Relaxed surfaces of Mg4Rh6NiAs6 (Im-3m)

Miller indices refer to the conventional cell with roughly a = 8.1 Å. A slab's termination, or an adsorbate's site, needn't be the most stable one. Unless it was free, the lattice is the bulk crystal's, which may come from another functional.

A (110) slab (24 As, 16 Mg, 4 Ni and 24 Rh atoms), relaxed in RPBE with the first 44 atoms held:
68
Lattice="8.1882 0 0 0 11.5798 0 0 0 24.4724" pbc="T T F"
As 2.365 0 5.959
As 5.823 0 5.959
As 1.729 5.79 5.959
As 6.459 5.79 5.959
Mg 2.047 2.895 6.068
Mg 6.141 2.895 6.068
Mg 2.047 8.685 6.068
Mg 6.141 8.685 6.068
Ni 0 0 6.468
Ni 4.094 5.79 6.468
Rh 4.094 1.461 7.174
Rh 0 4.329 7.174
Rh 0 7.251 7.174
Rh 4.094 10.119 7.174
As 0 1.888 7.775
As 4.094 3.902 7.775
As 4.094 7.678 7.775
As 0 9.692 7.775
Mg 2.047 0 8.815
Mg 6.141 0 8.815
Rh 2.047 2.895 8.815
Rh 6.141 2.895 8.815
Mg 2.047 5.79 8.815
Mg 6.141 5.79 8.815
Rh 2.047 8.685 8.815
Rh 6.141 8.685 8.815
As 4.094 1.812 9.898
As 0 3.978 9.898
As 0 7.602 9.898
As 4.094 9.768 9.898
Rh 0 1.447 10.262
Rh 4.094 4.342 10.262
Rh 4.094 7.237 10.262
Rh 0 10.132 10.262
As 1.531 0 11.71
Ni 4.094 0 11.71
As 6.657 0 11.71
Mg 2.047 2.895 11.71
Mg 6.141 2.895 11.71
Ni 0 5.79 11.71
As 2.563 5.79 11.71
As 5.625 5.79 11.71
Mg 2.047 8.685 11.71
Mg 6.141 8.685 11.71
Rh 0 1.462 13.146
Rh 4.094 4.328 13.146
Rh 4.094 7.252 13.146
Rh 0 10.118 13.146
As 4.094 1.793 13.433
As 0 3.997 13.433
As 0 7.583 13.433
As 4.094 9.787 13.433
Rh 2.047 2.895 14.536
Rh 6.141 2.895 14.536
Rh 2.047 8.685 14.536
Rh 6.141 8.685 14.536
Mg 1.796 0 14.814
Mg 6.392 0 14.814
Mg 2.298 5.79 14.814
Mg 5.89 5.79 14.814
Rh 4.094 1.28 15.728
Rh 0 4.51 15.728
Rh 0 7.07 15.728
Rh 4.094 10.3 15.728
As 0 2.015 15.793
As 4.094 3.775 15.793
As 4.094 7.805 15.793
As 0 9.565 15.793

A (110) slab (24 As, 16 Mg, 4 Ni and 24 Rh atoms), relaxed in RPBE with the first 42 atoms held:
68
Lattice="8.1882 0 0 0 11.5798 0 0 0 24.4724" pbc="T T F"
Rh 4.094 1.28 6.244
As 0 2.015 6.175
As 4.094 3.775 6.175
Rh 0 4.509 6.244
Rh 0 7.07 6.244
As 4.094 7.805 6.175
As 0 9.565 6.175
Rh 4.094 10.299 6.244
Mg 1.799 0 7.152
Mg 6.389 0 7.152
Mg 2.295 5.79 7.152
Mg 5.893 5.79 7.152
Rh 2.047 2.895 7.436
Rh 6.141 2.895 7.436
Rh 2.047 8.685 7.436
Rh 6.141 8.685 7.436
As 4.094 1.798 8.539
As 0 3.992 8.539
As 0 7.588 8.539
As 4.094 9.782 8.539
Rh 0 1.447 8.815
Rh 4.094 4.342 8.815
Rh 4.094 7.237 8.815
Rh 0 10.132 8.815
As 1.531 0 10.262
Ni 4.094 0 10.262
As 6.657 0 10.262
Mg 2.047 2.895 10.262
Mg 6.141 2.895 10.262
Ni 0 5.79 10.262
As 2.563 5.79 10.262
As 5.625 5.79 10.262
Mg 2.047 8.685 10.262
Mg 6.141 8.685 10.262
Rh 0 1.447 11.71
Rh 4.094 4.342 11.71
Rh 4.094 7.237 11.71
Rh 0 10.132 11.71
As 4.094 1.812 12.075
As 0 3.978 12.075
As 0 7.602 12.075
As 4.094 9.768 12.075
Mg 2.033 0 13.247
Mg 6.155 0 13.247
Rh 2.047 2.895 13.151
Rh 6.141 2.895 13.151
Mg 2.061 5.79 13.247
Mg 6.128 5.79 13.247
Rh 2.047 8.685 13.151
Rh 6.141 8.685 13.151
As 0 1.895 14.202
As 4.094 3.895 14.202
As 4.094 7.685 14.202
As 0 9.685 14.202
Rh 4.094 1.458 14.816
Rh 0 4.332 14.816
Rh 0 7.248 14.816
Rh 4.094 10.122 14.816
Ni 0 0 15.51
Ni 4.094 5.79 15.51
Mg 2.047 2.895 15.908
Mg 6.141 2.895 15.908
Mg 2.047 8.685 15.908
Mg 6.141 8.685 15.908
As 2.367 0 16.057
As 5.821 0 16.057
As 1.727 5.79 16.057
As 6.461 5.79 16.057

A (110) slab with H added as an adsorbate (24 As, 1 H, 16 Mg, 4 Ni and 24 Rh atoms), relaxed in RPBE with the first 44 atoms held:
69
Lattice="8.1882 0 0 0 11.5798 0 0 0 24.4724" pbc="T T F"
As 2.365 0 5.959
As 5.823 0 5.959
As 1.729 5.79 5.959
As 6.459 5.79 5.959
Mg 2.047 2.895 6.068
Mg 6.141 2.895 6.068
Mg 2.047 8.685 6.068
Mg 6.141 8.685 6.068
Ni 0 0 6.468
Ni 4.094 5.79 6.468
Rh 4.094 1.461 7.174
Rh 0 4.329 7.174
Rh 0 7.251 7.174
Rh 4.094 10.119 7.174
As 0 1.888 7.775
As 4.094 3.902 7.775
As 4.094 7.678 7.775
As 0 9.692 7.775
Mg 2.047 0 8.815
Mg 6.141 0 8.815
Rh 2.047 2.895 8.815
Rh 6.141 2.895 8.815
Mg 2.047 5.79 8.815
Mg 6.141 5.79 8.815
Rh 2.047 8.685 8.815
Rh 6.141 8.685 8.815
As 4.094 1.812 9.898
As 0 3.978 9.898
As 0 7.602 9.898
As 4.094 9.768 9.898
Rh 0 1.447 10.262
Rh 4.094 4.342 10.262
Rh 4.094 7.237 10.262
Rh 0 10.132 10.262
As 1.531 0 11.71
Ni 4.094 0 11.71
As 6.657 0 11.71
Mg 2.047 2.895 11.71
Mg 6.141 2.895 11.71
Ni 0 5.79 11.71
As 2.563 5.79 11.71
As 5.625 5.79 11.71
Mg 2.047 8.685 11.71
Mg 6.141 8.685 11.71
Rh 8.187 1.461 13.124
Rh 8.187 10.119 13.124
Rh 4.098 4.344 13.162
Rh 4.098 7.236 13.162
As 4.096 1.791 13.43
As 4.096 9.789 13.43
As 8.185 3.981 13.462
As 8.185 7.599 13.462
Rh 2.044 2.875 14.512
Rh 6.132 2.862 14.514
Rh 2.044 8.705 14.512
Rh 6.132 8.718 14.514
Mg 1.802 0 14.795
Mg 6.373 0 14.785
Mg 2.236 5.79 14.852
Mg 5.927 5.79 14.868
Rh 4.086 1.281 15.734
Rh 4.086 10.299 15.734
As 0.005 1.994 15.76
As 4.077 3.777 15.774
Rh 0.009 4.45 15.811
Rh 0.009 7.13 15.811
As 4.077 7.803 15.774
As 0.005 9.585 15.76
H 7.304 5.79 16.576

A (110) slab with CH3 added as an adsorbate (24 As, 1 C, 3 H, 16 Mg, 4 Ni and 24 Rh atoms), relaxed in RPBE with the first 44 atoms held:
72
Lattice="8.1882 0 0 0 11.5798 0 0 0 24.4724" pbc="T T F"
As 2.365 0 5.959
As 5.823 0 5.959
As 1.729 5.79 5.959
As 6.459 5.79 5.959
Mg 2.047 2.895 6.068
Mg 6.141 2.895 6.068
Mg 2.047 8.685 6.068
Mg 6.141 8.685 6.068
Ni 0 0 6.468
Ni 4.094 5.79 6.468
Rh 4.094 1.461 7.174
Rh 0 4.329 7.174
Rh 0 7.251 7.174
Rh 4.094 10.119 7.174
As 0 1.888 7.775
As 4.094 3.902 7.775
As 4.094 7.678 7.775
As 0 9.692 7.775
Mg 2.047 0 8.815
Mg 6.141 0 8.815
Rh 2.047 2.895 8.815
Rh 6.141 2.895 8.815
Mg 2.047 5.79 8.815
Mg 6.141 5.79 8.815
Rh 2.047 8.685 8.815
Rh 6.141 8.685 8.815
As 4.094 1.812 9.898
As 0 3.978 9.898
As 0 7.602 9.898
As 4.094 9.768 9.898
Rh 0 1.447 10.262
Rh 4.094 4.342 10.262
Rh 4.094 7.237 10.262
Rh 0 10.132 10.262
As 1.531 0 11.71
Ni 4.094 0 11.71
As 6.657 0 11.71
Mg 2.047 2.895 11.71
Mg 6.141 2.895 11.71
Ni 0 5.79 11.71
As 2.563 5.79 11.71
As 5.625 5.79 11.71
Mg 2.047 8.685 11.71
Mg 6.141 8.685 11.71
Rh 4.091 4.328 13.126
Rh 4.091 7.251 13.126
Rh 0.005 1.448 13.158
Rh 0.005 10.132 13.158
As 0.003 3.997 13.427
As 0.003 7.583 13.427
As 4.091 1.805 13.469
As 4.091 9.775 13.469
Rh 2.038 2.922 14.517
Rh 6.14 2.916 14.509
Rh 2.038 8.658 14.517
Rh 6.14 8.664 14.509
Mg 6.33 0 14.824
Mg 2.278 5.79 14.783
Mg 5.897 5.79 14.79
Mg 1.852 0 14.857
Rh 8.18 4.507 15.73
Rh 8.18 7.073 15.73
Rh 4.109 1.318 15.832
As 8.167 2.007 15.767
As 4.1 3.785 15.758
As 4.1 7.795 15.758
As 8.167 9.573 15.767
Rh 4.109 10.262 15.832
C 3.295 0 17.426
H 2.221 0 17.655
H 3.749 0.883 17.945
H 3.749 10.697 17.945

A (110) slab with CH3 added as an adsorbate (24 As, 1 C, 3 H, 16 Mg, 4 Ni and 24 Rh atoms), relaxed in RPBE with the first 42 atoms held:
72
Lattice="8.1882 0 0 0 11.5798 0 0 0 24.4724" pbc="T T F"
Rh 4.094 1.28 6.244
As 0 2.015 6.175
As 4.094 3.775 6.175
Rh 0 4.509 6.244
Rh 0 7.07 6.244
As 4.094 7.805 6.175
As 0 9.565 6.175
Rh 4.094 10.299 6.244
Mg 1.799 0 7.152
Mg 6.389 0 7.152
Mg 2.295 5.79 7.152
Mg 5.893 5.79 7.152
Rh 2.047 2.895 7.436
Rh 6.141 2.895 7.436
Rh 2.047 8.685 7.436
Rh 6.141 8.685 7.436
As 4.094 1.798 8.539
As 0 3.992 8.539
As 0 7.588 8.539
As 4.094 9.782 8.539
Rh 0 1.447 8.815
Rh 4.094 4.342 8.815
Rh 4.094 7.237 8.815
Rh 0 10.132 8.815
As 1.531 0 10.262
Ni 4.094 0 10.262
As 6.657 0 10.262
Mg 2.047 2.895 10.262
Mg 6.141 2.895 10.262
Ni 0 5.79 10.262
As 2.563 5.79 10.262
As 5.625 5.79 10.262
Mg 2.047 8.685 10.262
Mg 6.141 8.685 10.262
Rh 0 1.447 11.71
Rh 4.094 4.342 11.71
Rh 4.094 7.237 11.71
Rh 0 10.132 11.71
As 4.094 1.812 12.075
As 0 3.978 12.075
As 0 7.602 12.075
As 4.094 9.768 12.075
Rh 6.137 2.867 13.146
Rh 6.137 8.713 13.146
Mg 2.043 0 13.226
Mg 6.116 0 13.199
Rh 2.047 2.876 13.151
Mg 2.071 5.79 13.236
Mg 6.115 5.79 13.25
Rh 2.047 8.703 13.151
As 8.183 1.865 14.215
As 4.089 3.882 14.2
As 4.089 7.698 14.2
As 8.183 9.715 14.215
Rh 0.006 4.334 14.77
Rh 0.006 7.246 14.77
Rh 4.072 1.454 14.862
Rh 4.072 10.126 14.862
Ni 4.105 5.79 15.482
Ni 8.162 0 15.62
Mg 2.041 2.916 15.911
Mg 6.132 2.937 15.877
Mg 6.132 8.643 15.877
Mg 2.041 8.664 15.911
As 1.732 5.79 16.037
As 6.473 5.79 16.05
As 2.334 0 16.061
As 5.742 0 16.205
C 5.362 0 18.208
H 4.279 0 18.381
H 5.816 0.894 18.655
H 5.816 10.685 18.655
